Relaxed structures from a DFT study of these cases:
- an O vacancy near the interface of amorphous HfO2 on amorphous InGa3Zn2O8
- an O vacancy with added F near the interface of amorphous HfO2 on amorphous InGa3Zn2O8

They can include metastable forms and reference structures, such as a clean host or a free molecule. Learned potentials proposed many of the starting structures, and made any amorphous part.

A periodic cell (FGa30Hf40In10O160Zn20, net moment 1 μB), relaxed in HSE06:
261
Lattice="11 0 0 0 11 0 0 0 25.96" pbc="T T T"
Ga 0.861 4.829 0.161
O 0.639 1.323 0.396
Ga 1.804 9.311 0.542
O 4.509 5.732 0.698
O 4.3 10.978 0.656
O 0.58 7.965 0.753
O 10.26 5.803 0.932
O 3.471 8.459 0.869
Zn 4.747 1.884 0.986
In 9.733 2.434 1.108
O 7.66 9.96 1.304
Zn 7.266 0.85 1.709
O 1.826 5.436 1.655
O 7.166 5.825 1.705
Zn 7.058 7.934 1.784
In 9.72 9.81 1.84
O 0.987 10.307 1.921
Ga 1.382 1.257 2.149
O 6.204 2.589 2.143
Zn 5.723 4.547 2.14
Ga 4.508 9.752 2.084
O 3.133 2.004 2.181
Ga 0.515 6.712 2.233
O 9.013 7.753 2.299
O 0.568 2.982 2.427
In 3.477 6.733 2.398
O 9.313 0.864 2.462
Ga 8.885 5.585 2.53
O 8.87 3.701 2.556
Zn 2.621 3.816 2.726
O 5.211 8.053 2.841
O 5.756 0.032 3.009
O 1.755 7.802 3.037
O 4.221 4.927 3.372
O 3.322 10.133 3.447
O 10.588 5.766 3.535
Zn 4.04 0.981 3.684
Zn 7.542 2.837 3.653
Ga 1.514 9.589 3.663
Ga 0.174 4.055 3.907
O 10.145 9.649 3.955
O 1.153 0.676 4.065
O 8.165 6.029 4.282
In 10.071 0.776 4.493
In 8.998 7.939 4.475
Ga 6.741 10.639 4.495
O 1.908 4.292 4.573
Ga 5.391 7.863 4.71
O 7.064 8.868 4.655
O 8.015 0.99 4.942
O 3.477 6.939 4.92
O 6.504 3.599 5.035
O 10.275 2.94 5.056
Ga 3.459 5.103 5.176
O 3.654 1.877 5.273
O 1.395 9.036 5.418
Ga 7.179 5.186 5.548
O 5.911 6.469 5.766
O 5.917 0.228 6.02
In 1.901 1.12 6.027
Zn 5.03 2.839 6.198
Ga 2.765 8.139 6.155
O 4.593 8.749 6.286
O 9.667 7.88 6.447
O 10.779 0.287 6.542
Zn 10.957 9.297 6.651
Ga 7.461 1.119 6.78
Ga 10.52 3.355 6.822
O 4.058 4.516 6.848
O 2.738 10.428 7.139
Ga 4.66 10.478 7.114
O 8.001 5.152 7.226
O 1.113 2.557 7.322
O 10.595 5.101 7.326
Zn 5.663 7.383 7.415
O 9.169 2.306 7.616
O 6.437 2.427 7.553
Ga 9.145 6.569 7.601
O 2.062 7.483 7.741
F 4.181 1.177 7.84
O 8.285 10.773 7.833
Ga 9.934 0.603 8.22
Zn 0.957 5.937 8.264
O 7.428 7.588 8.285
O 5.732 10.093 8.582
In 7.781 3.632 8.675
Ga 4.271 4.784 8.742
O 0.313 9.836 8.675
Ga 7.492 9.366 8.844
O 4.567 6.73 8.904
Ga 2.136 10.303 8.864
Zn 1.864 2.698 9.009
Zn 5.432 1.841 9.236
O 10.197 6.89 9.205
O 3.79 3.097 9.355
O 6.078 4.697 9.548
Ga 2.849 7.419 9.47
O 2.384 5.528 9.63
O 3.367 9.211 9.728
O 1.987 0.787 9.906
Ga 10.705 8.683 10.013
O 9.898 0.998 10.056
O 7.182 2.119 10.118
O 8.95 9.318 10.14
In 6.375 6.674 10.19
Ga 4.962 9.954 10.384
O 8.913 4.172 10.466
O 1.297 7.827 10.609
O 6.46 8.826 10.553
Ga 9.587 5.883 10.693
O 4.879 0.73 10.778
O 1.175 3.145 10.773
Ga 8.303 0.977 11.022
Zn 0.509 0.467 11.098
In 3.317 2.012 11.238
O 8.181 6.862 11.225
Ga 1.87 4.827 11.384
Zn 7.286 3.538 11.586
O 0.014 5.337 11.701
Ga 7.994 8.836 11.701
O 3.504 4.027 11.854
O 5.079 6.761 11.887
O 0.091 9.629 11.852
In 10.318 3.16 12.049
O 7.701 10.717 12.217
O 4.657 9.527 12.362
O 8.378 2.129 12.52
Ga 4.726 5.121 12.54
Ga 1.121 8.057 12.482
O 0.026 1.302 12.803
O 2.126 6.349 12.84
O 2.841 0.935 12.935
O 6.242 4.2 12.971
Zn 5.808 8 13.234
O 1.244 3.707 13.393
O 10.624 7.429 13.431
O 7.667 8.289 13.398
Zn 10.401 10.453 13.459
Zn 3.41 10.224 13.664
O 9.695 4.242 13.802
Hf 0.272 5.529 13.875
O 2.169 8.672 13.981
Hf 7.443 0.834 14.092
Hf 1.576 1.928 14.126
O 4.338 5.316 14.399
Zn 8.973 7.486 14.57
O 5.755 2.055 14.692
Hf 3.179 6.954 14.706
O 8.951 10.708 14.734
O 4.912 8.025 14.921
Hf 5.748 4.044 15.043
O 0.56 10.811 15.05
O 8.499 2.155 15.345
O 6.133 10.643 15.264
O 1.673 5.716 15.374
O 3.052 2.467 15.497
O 7.33 5.084 15.595
O 10.086 5.969 15.617
O 3.314 10.609 15.557
O 0.434 2.183 15.785
Hf 9.137 4.114 15.801
Hf 9.957 0.861 16.122
Hf 4.621 1.027 16.107
O 7.956 7.921 16.162
Hf 1.569 9.488 16.195
Hf 6.17 8.888 16.445
O 2.721 7.734 16.583
O 0 8.124 16.707
O 5.419 3.927 17.019
O 10.958 4.126 17.044
Hf 0.675 6.211 17.088
Hf 1.841 3.004 17.159
O 5.478 7.178 17.509
O 10.132 10.392 17.506
O 5.939 1.197 17.62
O 8.444 4.278 17.706
Hf 6.853 5.623 17.805
Hf 9.135 8.508 17.753
O 9.524 1.831 17.896
O 3.499 1.89 17.891
O 7.494 9.716 17.903
O 2.138 10.132 17.908
O 2.174 4.846 18.006
O 4.956 9.685 17.956
Hf 3.69 8.068 18.444
O 1.052 1.809 18.571
O 8.237 6.853 18.673
Hf 5.281 2.839 18.808
Hf 10.06 3.645 18.898
O 10.749 5.763 18.904
O 1.658 7.513 18.971
Hf 6.4 10.937 19.238
Hf 10.066 0.42 19.27
Hf 2.664 0.527 19.334
O 6.064 4.765 19.406
O 10.138 8.438 19.544
O 3.835 6.448 19.67
O 6.912 2.086 19.802
Hf 1.773 5.627 19.924
O 4.62 0.931 19.991
O 3.247 9.409 20.089
O 8.359 10.8 20.126
O 8.843 4.515 20.241
O 0.776 10.791 20.175
O 0.718 3.909 20.323
O 4.192 3.436 20.434
Hf 9.46 6.49 20.44
O 9.862 2.083 20.466
Hf 0.968 8.774 20.515
O 6.143 9.749 20.948
O 2.355 1.621 21.139
Hf 4.732 5.316 21.185
Hf 7.61 3.252 21.29
O 0.412 6.792 21.254
O 8.061 7.679 21.31
Hf 0.55 2.304 21.547
O 2.652 5.589 21.741
Hf 8.111 9.616 21.815
Hf 4.364 9.043 21.864
O 10.275 9.481 21.925
Hf 4.206 2.005 22.009
O 6.63 4.895 21.966
O 5.294 7.177 22.003
O 2.274 8.433 22.148
O 9.133 5.692 22.439
O 6.222 2.138 22.499
O 4.209 10.958 22.518
O 8.684 2.817 22.943
O 4.234 3.964 22.895
Hf 7.241 6.66 22.933
O 0.454 3.467 23.14
Hf 1.621 6.757 23.076
O 0.424 0.924 23.233
O 7.227 8.681 23.49
O 8.679 10.735 23.499
Hf 10.664 10.137 23.746
Hf 9.629 4.388 23.89
O 0.291 8.181 23.944
O 3.157 1.695 24.021
O 4.284 8.919 23.997
Hf 7.093 2.188 24.409
O 5.794 5.947 24.442
O 3.102 6.357 24.388
O 0.302 5.775 24.501
Hf 3.916 10.848 24.559
O 6.067 0.291 24.668
Hf 1.258 2.163 24.674
O 8.491 6.495 24.701
Hf 4.135 4.476 24.782
O 1.916 10.27 24.954
O 8.015 3.904 25.069
Hf 7.492 9.947 25.149
Hf 4.643 7.447 25.333
O 5.404 2.99 25.393
O 2.32 3.81 25.439
Hf 10.176 7.34 25.396
O 10.661 3.472 25.53
O 9.601 9.39 25.523
Zn 7.184 5.464 25.805
O 8.199 1.27 25.877
O 6.306 8.353 25.946

A periodic cell (FGa30Hf40In10O160Zn20, net moment 1 μB), relaxed in HSE06:
261
Lattice="11 0 0 0 11 0 0 0 25.96" pbc="T T T"
Ga 0.84 4.83 0.153
O 0.609 1.31 0.369
Ga 1.783 9.298 0.54
O 4.491 5.736 0.717
O 0.595 7.925 0.715
O 4.302 10.989 0.655
O 10.235 5.794 0.944
O 3.457 8.462 0.87
Zn 4.736 1.888 0.976
In 9.679 2.452 1.086
O 7.618 9.963 1.322
Zn 7.23 0.859 1.708
O 1.8 5.434 1.659
O 7.154 5.835 1.714
Zn 7.061 7.944 1.803
In 9.685 9.829 1.819
O 0.922 10.301 1.901
Ga 1.339 1.245 2.111
Zn 5.691 4.559 2.117
Ga 4.466 9.754 2.073
O 3.106 1.986 2.2
O 6.18 2.589 2.153
Ga 0.476 6.713 2.224
O 9.052 7.752 2.305
O 0.53 2.978 2.377
In 3.451 6.734 2.422
O 9.269 0.881 2.454
Ga 8.872 5.593 2.544
O 8.855 3.709 2.582
Zn 2.574 3.818 2.626
O 5.173 8.065 2.838
O 1.714 7.809 3.021
O 5.702 0.044 3.059
O 4.162 4.869 3.337
O 3.219 10.171 3.365
O 10.605 5.739 3.561
Zn 3.971 0.975 3.659
Zn 7.501 2.876 3.672
Ga 1.432 9.585 3.653
Ga 0.154 4.01 3.883
O 10.147 9.684 3.928
O 1.109 0.735 4.043
O 8.147 6.075 4.281
In 10.011 0.788 4.476
In 9.052 7.954 4.493
O 7.124 8.9 4.531
Ga 6.781 10.673 4.48
O 1.924 4.004 4.59
Ga 5.423 7.993 4.687
O 7.973 1.081 4.947
O 3.371 6.806 4.887
O 6.405 3.721 4.981
O 10.261 2.939 5.072
Ga 3.392 5.011 5.134
O 1.304 8.983 5.39
O 3.839 1.431 5.54
Ga 7.118 5.287 5.55
O 5.915 6.652 5.822
O 4.331 8.973 5.899
In 1.712 1.302 5.967
Ga 2.684 8.045 6.044
O 6.092 0.011 6.143
Zn 5.071 2.893 6.183
O 10.691 0.318 6.527
O 9.654 7.93 6.485
Ga 4.324 10.758 6.558
Zn 10.996 9.336 6.728
Ga 7.499 1.09 6.842
Ga 10.421 3.429 6.832
O 4.03 4.46 6.794
O 8.058 5.088 7.137
O 2.499 10.666 7.051
O 1.029 2.648 7.348
O 10.62 5.169 7.32
O 6.39 2.384 7.528
Zn 5.723 7.57 7.459
O 9.127 2.316 7.626
Ga 9.192 6.543 7.61
O 2.087 7.522 7.721
O 5.94 9.439 7.99
O 8.312 10.796 7.955
F 4.437 0.513 8.25
Ga 9.972 0.629 8.261
Zn 0.974 5.988 8.325
O 7.604 7.406 8.395
In 7.735 3.657 8.658
Ga 4.228 4.778 8.721
O 0.373 9.894 8.703
O 4.598 6.736 8.836
Ga 7.673 9.242 8.828
Ga 2.251 10.395 8.831
Zn 1.82 2.705 9.029
O 3.779 3.017 9.21
O 10.296 6.913 9.239
Zn 5.45 1.857 9.26
Ga 2.93 7.481 9.434
O 6.027 4.668 9.495
O 2.444 5.538 9.606
O 3.511 9.278 9.604
O 2.02 0.823 9.938
Ga 10.809 8.71 10.043
O 9.943 1.036 10.084
O 7.216 2.135 10.091
In 6.386 6.646 10.155
O 9.031 9.291 10.181
O 8.887 4.233 10.435
O 6.444 8.968 10.384
O 1.43 7.884 10.615
Ga 9.585 5.935 10.7
O 4.96 0.763 10.832
O 1.151 3.194 10.76
Ga 4.859 9.951 10.774
Ga 8.319 0.983 11.007
Zn 0.555 0.475 11.13
In 3.365 2.01 11.226
O 8.159 6.894 11.23
Ga 1.884 4.853 11.39
Zn 7.33 3.542 11.594
O 0.016 5.366 11.692
Ga 7.952 8.852 11.684
O 3.54 4.028 11.756
O 5.145 6.697 11.829
O 0.171 9.639 11.867
In 10.335 3.168 12.03
O 7.713 10.724 12.195
O 4.552 9.372 12.443
O 8.408 2.13 12.503
Ga 4.761 5.092 12.512
Ga 1.186 8.07 12.508
O 0.045 1.317 12.821
O 2.142 6.353 12.831
O 2.848 0.954 12.926
O 6.248 4.141 12.974
Zn 5.726 8.034 13.212
O 1.283 3.742 13.359
O 10.626 7.445 13.404
O 7.611 8.307 13.377
Zn 10.428 10.451 13.461
Zn 3.477 10.236 13.673
O 9.716 4.239 13.787
Hf 0.271 5.549 13.864
Hf 7.445 0.817 14.086
Hf 1.607 1.969 14.107
O 2.141 8.64 14.081
O 4.329 5.282 14.357
Zn 8.954 7.52 14.52
O 5.765 2.038 14.7
Hf 3.196 6.94 14.724
O 8.957 10.701 14.719
Hf 5.734 4.027 15.04
O 4.937 7.956 14.98
O 0.547 10.782 15.072
O 8.514 2.148 15.329
O 6.151 10.634 15.284
O 1.674 5.697 15.366
O 3.079 2.486 15.492
O 7.318 5.071 15.589
O 10.087 5.97 15.604
O 3.318 10.613 15.558
O 0.462 2.169 15.771
Hf 9.131 4.119 15.783
Hf 9.97 0.853 16.111
Hf 4.631 1.014 16.111
O 7.973 7.924 16.142
Hf 1.584 9.461 16.169
Hf 6.178 8.868 16.443
O 2.723 7.686 16.611
O 0.01 8.114 16.716
O 5.418 3.924 17.026
O 10.956 4.114 17.032
Hf 0.68 6.201 17.076
Hf 1.847 2.996 17.152
O 5.493 7.17 17.546
O 10.109 10.384 17.505
O 5.946 1.189 17.629
O 8.446 4.266 17.694
Hf 9.141 8.494 17.744
Hf 6.845 5.605 17.808
O 9.53 1.823 17.89
O 3.501 1.875 17.884
O 7.494 9.688 17.921
O 2.163 10.096 17.905
O 2.171 4.835 18.008
O 4.959 9.68 17.962
Hf 3.689 8.066 18.447
O 1.059 1.797 18.563
O 8.24 6.837 18.665
Hf 5.275 2.826 18.81
Hf 10.056 3.637 18.883
O 10.75 5.755 18.898
O 1.657 7.508 18.99
Hf 6.391 10.916 19.232
Hf 10.051 0.407 19.265
Hf 2.655 0.508 19.316
O 6.068 4.745 19.419
O 10.131 8.428 19.548
O 3.829 6.433 19.673
O 6.903 2.077 19.808
Hf 1.767 5.62 19.919
O 4.61 0.922 19.994
O 3.246 9.397 20.102
O 8.346 10.794 20.132
O 8.838 4.506 20.233
O 0.767 10.777 20.159
O 0.712 3.902 20.32
O 4.178 3.429 20.43
Hf 9.453 6.484 20.427
O 9.856 2.074 20.461
Hf 0.962 8.765 20.512
O 6.133 9.74 20.958
O 2.342 1.605 21.136
Hf 4.719 5.307 21.181
Hf 7.598 3.254 21.279
O 0.4 6.785 21.259
O 8.052 7.673 21.31
Hf 0.542 2.301 21.534
O 2.64 5.587 21.745
Hf 8.1 9.61 21.813
Hf 4.356 9.035 21.866
O 10.258 9.491 21.923
Hf 4.193 1.992 21.995
O 6.614 4.888 21.974
O 5.284 7.168 22.009
O 2.26 8.431 22.161
O 9.117 5.68 22.43
O 6.205 2.134 22.499
O 4.194 10.949 22.522
O 8.659 2.817 22.948
O 4.213 3.952 22.894
Hf 7.228 6.652 22.924
O 0.435 3.464 23.136
Hf 1.605 6.755 23.071
O 0.412 0.919 23.227
O 7.222 8.67 23.499
O 8.661 10.73 23.508
Hf 10.643 10.139 23.742
Hf 9.607 4.386 23.887
O 0.254 8.177 23.934
O 3.139 1.691 24.025
O 4.28 8.913 24.006
Hf 7.074 2.184 24.399
O 3.088 6.35 24.395
O 0.286 5.772 24.503
O 5.778 5.935 24.453
Hf 3.897 10.843 24.555
O 6.052 0.288 24.663
Hf 1.239 2.166 24.659
O 8.482 6.463 24.693
Hf 4.117 4.474 24.77
O 1.906 10.258 24.957
O 8.008 3.884 25.096
Hf 7.467 9.94 25.148
Hf 4.631 7.441 25.341
O 5.389 2.992 25.397
Hf 10.154 7.338 25.391
O 10.645 3.471 25.525
O 2.308 3.803 25.458
O 9.576 9.383 25.539
Zn 7.173 5.457 25.81
O 8.173 1.259 25.881
O 6.303 8.336 25.955

A periodic cell (FGa30Hf40In10O160Zn20, charge -1), relaxed in HSE06:
261
Lattice="11 0 0 0 11 0 0 0 25.96" pbc="T T T"
Ga 0.86 4.824 0.168
O 0.654 1.34 0.394
Ga 1.795 9.338 0.549
O 4.507 5.735 0.715
O 4.268 10.978 0.657
O 0.476 8.068 0.843
O 10.276 5.811 0.934
O 3.429 8.443 0.895
Zn 4.763 1.868 1.024
In 9.758 2.425 1.117
O 7.69 9.951 1.286
O 1.836 5.495 1.637
Zn 7.291 0.837 1.681
O 7.188 5.815 1.7
Zn 7.061 7.939 1.774
In 9.772 9.756 1.803
O 1.048 10.354 1.923
Ga 1.406 1.276 2.149
O 6.242 2.603 2.109
Zn 5.722 4.557 2.093
Ga 4.486 9.785 2.097
O 3.16 2.014 2.224
Ga 0.508 6.733 2.257
O 8.985 7.736 2.329
O 9.348 0.813 2.442
O 0.59 3.008 2.412
In 3.467 6.761 2.455
O 8.897 3.675 2.583
Ga 8.89 5.562 2.554
Zn 2.655 3.852 2.688
O 5.216 8.094 2.834
O 5.73 0.073 2.99
O 1.712 7.817 3.133
O 4.264 4.938 3.36
O 10.601 5.746 3.539
O 3.319 10.123 3.48
Zn 7.524 2.826 3.64
Ga 1.466 9.62 3.713
Zn 3.936 0.97 3.795
Ga 0.226 4.048 3.931
O 10.304 9.566 3.904
O 1.157 0.705 4.052
O 8.196 5.992 4.305
In 10.062 0.747 4.453
O 1.969 4.336 4.508
In 9.013 7.925 4.478
Ga 6.731 10.699 4.463
O 7.098 8.933 4.64
Ga 5.427 7.949 4.69
O 8.007 1.021 4.903
O 3.478 6.925 4.888
O 10.444 2.91 5.133
O 6.524 3.56 5.057
Ga 3.513 5.082 5.184
O 3.537 1.863 5.406
Ga 7.147 5.176 5.543
O 1.606 9.314 5.584
O 5.94 6.527 5.659
O 5.877 0.275 5.979
In 1.753 1.032 6.095
Ga 2.775 8.055 6.137
Zn 5.009 2.826 6.178
O 4.577 8.737 6.312
O 10.669 0.139 6.391
O 9.725 7.809 6.417
Zn 10.985 9.223 6.698
Ga 7.497 1.143 6.79
O 4.314 4.595 6.784
Ga 10.477 3.357 6.911
Ga 4.746 10.408 7.115
O 7.794 5.24 7.288
F 1.782 4.185 7.382
Zn 5.694 7.232 7.386
O 3.013 10.949 7.439
O 8.978 2.338 7.508
O 10.36 5.071 7.486
O 6.288 2.32 7.577
Ga 9.069 6.595 7.643
O 0.587 2.006 7.702
O 2.031 7.449 7.704
O 8.354 10.813 7.822
Ga 10.052 0.738 8.155
Zn 0.982 5.83 8.153
O 7.409 7.699 8.232
O 0.395 9.867 8.649
O 5.787 10.418 8.603
In 7.656 3.635 8.669
Ga 4.237 4.7 8.733
O 4.559 6.682 8.841
Ga 7.47 9.472 8.844
Zn 1.796 2.805 8.953
Ga 2.2 10.339 8.978
O 3.773 2.914 9.13
Zn 5.484 1.539 9.184
O 10.161 6.972 9.21
Ga 2.838 7.399 9.454
O 6.004 4.66 9.615
O 3.472 9.165 9.609
O 2.416 5.546 9.681
O 9.898 1.052 10.04
Ga 10.698 8.728 9.989
O 1.985 0.755 10.063
O 7.167 2.096 10.105
O 8.937 9.377 10.148
In 6.317 6.684 10.174
O 8.861 4.195 10.437
O 6.421 8.862 10.482
O 1.314 7.913 10.598
Ga 9.556 5.908 10.651
Ga 4.866 9.905 10.689
O 4.833 0.723 10.773
O 1.143 3.195 10.75
Ga 8.308 0.963 10.992
Zn 0.454 0.501 11.137
In 3.309 2.025 11.167
O 8.137 6.883 11.174
Ga 1.86 4.854 11.411
Zn 7.254 3.513 11.565
O 3.537 4.024 11.728
O 10.965 5.366 11.687
Ga 7.941 8.838 11.672
O 5.097 6.698 11.869
O 0.07 9.656 11.866
In 10.294 3.176 11.992
O 7.668 10.73 12.201
O 4.515 9.405 12.405
O 8.39 2.123 12.495
Ga 4.754 5.071 12.504
Ga 1.122 8.101 12.483
O 2.094 6.386 12.815
O 0.051 1.356 12.863
O 2.893 1.039 12.962
O 6.235 4.125 13.001
Zn 5.687 8.084 13.187
O 1.311 3.817 13.331
O 10.587 7.463 13.417
O 7.587 8.29 13.363
Zn 10.391 10.466 13.467
Zn 3.445 10.274 13.629
O 9.726 4.214 13.8
Hf 0.235 5.573 13.851
Hf 7.432 0.833 14.065
Hf 1.64 2.062 14.078
O 2.113 8.658 14.058
O 4.286 5.273 14.349
Zn 8.929 7.545 14.513
O 5.762 2.036 14.718
Hf 3.171 6.949 14.682
O 8.909 10.702 14.723
O 4.917 7.957 14.97
Hf 5.679 4.021 15.05
O 0.455 10.686 15.103
O 8.525 2.152 15.325
O 1.649 5.719 15.345
O 6.122 10.629 15.279
O 3.114 2.542 15.505
O 3.272 10.637 15.535
O 7.279 5.058 15.603
O 10.063 5.966 15.611
O 0.527 2.094 15.776
Hf 9.099 4.123 15.775
Hf 9.963 0.84 16.1
Hf 4.625 0.993 16.108
O 7.963 7.916 16.144
Hf 1.584 9.444 16.154
Hf 6.162 8.861 16.422
O 2.72 7.674 16.598
O 0 8.1 16.74
O 10.949 4.082 17.009
O 5.405 3.932 17.052
Hf 0.665 6.184 17.061
Hf 1.852 2.969 17.159
O 10.056 10.377 17.514
O 5.952 1.188 17.625
O 5.488 7.17 17.55
O 8.441 4.264 17.705
Hf 9.129 8.48 17.747
Hf 6.833 5.596 17.81
O 3.499 1.845 17.887
O 9.544 1.823 17.882
O 4.931 9.69 17.922
O 7.467 9.662 17.926
O 2.147 10.074 17.909
O 2.16 4.818 17.998
Hf 3.685 8.06 18.431
O 1.06 1.769 18.584
O 8.234 6.823 18.675
Hf 5.277 2.813 18.812
Hf 10.057 3.632 18.877
O 10.751 5.738 18.895
O 1.661 7.497 18.995
Hf 6.4 10.91 19.221
Hf 10.068 0.41 19.255
Hf 2.666 0.478 19.317
O 6.078 4.731 19.434
O 10.129 8.406 19.553
O 3.831 6.415 19.659
O 6.911 2.071 19.808
Hf 1.775 5.607 19.91
O 4.622 0.913 19.991
O 3.265 9.393 20.097
O 8.359 10.787 20.121
O 0.768 10.763 20.177
O 0.725 3.886 20.318
O 8.856 4.501 20.254
O 4.179 3.418 20.433
Hf 9.455 6.477 20.433
O 9.862 2.07 20.454
Hf 0.96 8.748 20.509
O 6.138 9.726 20.933
O 2.36 1.578 21.14
Hf 4.728 5.3 21.176
Hf 7.601 3.248 21.28
O 0.403 6.767 21.263
O 8.056 7.661 21.318
Hf 0.559 2.275 21.519
O 2.651 5.574 21.737
Hf 8.102 9.604 21.8
Hf 4.369 9.029 21.866
O 10.268 9.445 21.933
Hf 4.206 1.987 21.998
O 6.625 4.889 21.978
O 5.282 7.161 22
O 2.274 8.416 22.142
O 6.219 2.132 22.508
O 9.121 5.689 22.473
O 4.233 10.945 22.526
O 8.691 2.786 22.923
O 4.229 3.949 22.897
Hf 7.223 6.658 22.939
O 0.469 3.446 23.122
Hf 1.625 6.744 23.066
O 0.414 0.914 23.231
O 7.162 8.695 23.462
O 8.666 10.718 23.485
Hf 10.66 10.124 23.737
Hf 9.655 4.341 23.848
O 3.157 1.686 24.014
O 0.333 8.181 23.974
O 4.26 8.907 24.012
Hf 7.09 2.199 24.411
O 3.093 6.34 24.395
O 0.298 5.765 24.495
O 5.778 5.949 24.452
Hf 3.917 10.842 24.558
O 6.076 0.294 24.7
Hf 1.264 2.154 24.663
O 8.452 6.622 24.727
Hf 4.137 4.467 24.779
O 8.005 3.951 25.003
O 1.913 10.278 24.951
Hf 7.486 9.916 25.126
O 5.403 2.986 25.402
Hf 10.186 7.327 25.391
Hf 4.614 7.437 25.357
O 10.658 3.473 25.523
O 2.321 3.802 25.453
O 9.593 9.39 25.493
Zn 7.204 5.497 25.794
O 8.223 1.322 25.881
O 6.276 8.359 25.954
